Relaxed crystal structures

Ba3WO6 (R-3), relaxed in r2SCAN:
{"group": "R-3", "cell": {"a": 6.333, "c": 14.661}, "sites": [["Ba", "3a", 0, 0, 0], ["Ba", "6c", 0, 0, 0.2581], ["W", "3b", 0, 0, 0.5], ["O", "18f", 0.0631, 0.4475, 0.2432]]}

Ca3WO6 (P21/c), relaxed in HSE06:
{"group": "P2_1/n", "cell": {"a": 5.534, "b": 5.805, "c": 8.003, "beta": 90.21}, "sites": [["W", "2a", 0, 0, 0], ["Ca", "2d", 0, 0, 0.5], ["Ca", "4e", 0.5161, 0.9431, 0.2428], ["O", "4e", 0.1146, 0.0545, 0.2235], ["O", "4e", 0.7179, 0.1753, 0.0496], ["O", "4e", 0.1669, 0.2735, 0.928]]}

Ac3ScO6 (P21/c), relaxed in r2SCAN:
{"group": "P2_1/n", "cell": {"a": 6.021, "b": 6.269, "c": 8.772, "beta": 89.08}, "sites": [["Sc", "2a", 0, 0, 0], ["Ac", "2d", 0, 0, 0.5], ["Ac", "4e", 0.5174, 0.9513, 0.2465], ["O", "4e", 0.1247, 0.0613, 0.2278], ["O", "4e", 0.7157, 0.1802, 0.0599], ["O", "4e", 0.1777, 0.282, 0.9239]]}

Ca3TeO6 (R3), relaxed in PBEsol:
{"group": "R3", "cell": {"a": 5.665, "c": 14.371}, "sites": [["Ca", "3a", 0, 0, 0.012], ["Ca", "3a", 0, 0, 0.2842], ["Ca", "3a", 0, 0, 0.7879], ["Te", "3a", 0, 0, 0.5031], ["O", "9b", 0.2862, 0.2517, 0.4192], ["O", "9b", 0.6857, 0.7417, 0.5744]]}
